Relaxed surfaces of MgSc8S16H6 (C2)

Miller indices refer to the conventional cell with roughly a = 10.9 Å, b = 10.5 Å, c = 10.9 Å, beta = 89.5°. A slab's termination, or an adsorbate's site, needn't be the most stable one. Unless it was free, the lattice is the bulk crystal's, which may come from another functional.

A (001) slab (6 H, 1 Mg, 16 S and 8 Sc atoms), relaxed in r2SCAN:
31
Lattice="7.5657 0 0 0.2005 7.5631 0 0 0 23.9782" pbc="T T F"
S 1.867 7.419 7.217
H 3.207 3.679 7.626
H 3.09 7.337 7.777
S 6.19 7.54 7.811
S 1.924 3.67 8.04
S 6.168 3.721 8.006
Sc 0.081 1.676 8.134
Sc 7.714 5.722 8.118
H 4.157 0.821 10.003
Sc 5.935 3.747 10.493
S 0.241 1.93 10.611
S 0.269 5.488 10.609
Sc 2.148 3.738 10.74
S 4.044 5.385 10.732
S 4.043 1.913 10.787
Mg 0.259 7.503 11.989
S 5.747 3.573 13.191
S 2.276 3.663 13.246
Sc 3.973 5.515 13.238
S 2.273 7.439 13.369
S 5.83 7.373 13.367
Sc 3.863 1.729 13.486
H 6.836 3.429 13.975
Sc 6.089 7.527 15.844
Sc 1.842 0.003 15.861
S 4.047 5.737 15.939
S 3.884 1.496 15.973
S 0.065 1.575 16.167
H 0.35 4.669 16.201
H 4.003 4.455 16.352
S 0.301 5.893 16.761

A (010) slab (12 H, 2 Mg, 32 S and 16 Sc atoms), relaxed in r2SCAN with the first 31 atoms held:
62
Lattice="10.8404 0 0 -0.1489 10.8668 0 0 0 23.78" pbc="T T F"
S 6.623 1.175 10.128
Sc 1.429 4.015 10.081
S 9.61 4.222 10.125
S 1.081 6.645 10.125
Sc 9.262 6.852 10.081
S 4.069 9.692 10.128
S 1.415 1.442 10.216
Sc 3.978 1.499 10.169
S 3.92 3.992 10.241
S 6.771 6.875 10.241
Sc 6.713 9.368 10.169
S 9.277 9.425 10.216
H 7.37 1.867 11.006
H 3.322 9 11.006
H 8.946 3.508 11.052
H 1.746 7.359 11.052
S 3.94 1.463 12.75
S 1.492 3.866 12.728
Sc 4.144 4.086 12.739
Sc 6.548 6.781 12.739
S 9.2 7.001 12.728
S 6.751 9.404 12.75
Sc 1.323 1.201 12.776
Sc 9.369 9.666 12.776
S 9.632 1.282 12.927
S 6.639 4.234 12.902
S 4.053 6.633 12.902
S 1.06 9.585 12.927
H 0.707 4.539 13.588
H 9.984 6.328 13.588
Mg 5.42 0 14.053
S 7.211 3.575 6.523
S 3.481 7.292 6.523
H 6.304 4.481 6.926
H 4.387 6.386 6.926
S 9.35 1.476 7.5
S 1.341 9.391 7.5
Sc 6.838 1.215 7.617
S 4.272 1.267 7.641
Sc 9.548 3.968 7.605
S 1.198 4.305 7.611
S 9.494 6.561 7.611
Sc 1.143 6.898 7.605
S 6.419 9.6 7.641
Sc 3.853 9.652 7.617
Mg 0 0 8.713
Sc 9.253 1.556 15.336
Sc 6.907 3.88 15.303
Sc 3.785 6.987 15.303
Sc 1.438 9.311 15.336
S 1.122 1.122 15.488
S 6.802 1.417 15.544
S 4.23 4.293 15.472
S 6.462 6.573 15.472
S 3.89 9.45 15.544
S 9.57 9.744 15.488
S 9.245 3.888 15.816
S 1.447 6.979 15.816
H 1.965 1.977 16.081
H 3.404 3.474 16.135
H 7.288 7.392 16.135
H 8.726 8.89 16.081

A (20-1) slab (18 H, 3 Mg, 48 S and 24 Sc atoms), relaxed in r2SCAN with the first 35 atoms held:
93
Lattice="10.5568 0 0 5.2784 12.2107 0 0 0 29.0213" pbc="T T F"
H 5.682 6.022 11.811
H 13.542 8.966 11.924
H 2.986 0.772 12.274
H 5.682 3.717 12.387
S 9.054 9.101 12.594
S 11.647 3.213 12.702
S 6.542 2.76 12.778
Sc 9.189 2.921 12.79
Sc 6.495 9.273 12.786
S 14.421 9.242 12.905
S 9.145 5.42 13.68
Sc 11.81 5.52 13.783
S 11.799 11.715 13.861
Sc 14.38 11.73 13.911
S 3.751 5.502 14.025
S 6.343 11.431 14.019
H 2.94 1.514 14.424
Mg 10.495 9.739 14.511
H 8.219 5.753 14.597
S 9.029 1.765 14.996
S 6.343 8.046 15.002
Sc 3.823 7.747 15.11
Sc 6.531 1.746 15.238
S 11.799 7.762 15.16
S 3.867 1.846 15.342
S 14.421 10.236 16.117
Sc 3.911 4.345 16.231
S 11.82 4.507 16.244
Sc 6.495 10.204 16.236
S 6.369 4.054 16.319
S 9.054 10.377 16.427
H 10.961 3.55 16.635
H 8.264 6.494 16.748
H 13.542 10.511 17.097
H 10.961 1.245 17.21
H 8.965 0.8 7.227
S 5.877 6.09 7.639
S 14.226 11.723 7.625
S 11.929 5.294 7.899
S 9.277 11.656 8.001
H 11.478 6.534 8.174
Sc 11.709 11.776 8.317
Sc 3.731 5.875 8.628
S 3.866 8.361 8.844
S 1.291 1.902 9.053
Sc 6.437 7.928 9.089
S 8.951 7.942 9.163
Sc 3.733 1.662 9.257
S 6.323 1.741 9.288
H 8.286 3.954 9.54
Mg 10.447 0.005 9.601
H 13.819 8.855 9.939
S 3.8 4.036 10.224
Sc 9.079 10.223 10.159
Sc 11.818 4.084 10.319
S 6.508 10.249 10.307
S 11.665 10.481 10.338
S 9.163 4.309 10.498
S 3.91 0.363 11.402
Sc 9.256 6.826 11.385
S 6.564 6.96 11.44
Sc 6.541 0.497 11.513
S 11.691 6.481 11.458
S 9.074 0.632 11.613
S 3.796 6.635 17.408
Sc 11.82 6.769 17.508
S 1.285 0.306 17.581
Sc 3.978 0.441 17.636
S 6.413 0.785 17.563
S 9.189 6.904 17.62
S 3.884 2.958 18.524
Sc 6.539 3.183 18.702
S 11.665 8.996 18.683
S 6.508 9.228 18.714
S 9.079 3.23 18.797
Sc 9.079 9.254 18.862
H 13.819 10.622 19.082
Mg 5.168 7.262 19.42
H 3.008 3.313 19.481
S 11.601 5.526 19.733
Sc 9.012 5.605 19.764
Sc 6.437 11.549 19.932
S 8.951 11.536 19.859
S 6.57 5.365 19.969
S 14.423 11.116 20.177
Sc 9.009 1.391 20.393
Sc 11.709 7.701 20.705
H 6.2 0.732 20.847
S 9.277 7.821 21.021
S 6.651 1.972 21.122
S 0.599 1.177 21.382
S 3.669 7.754 21.397
H 3.687 6.467 21.794
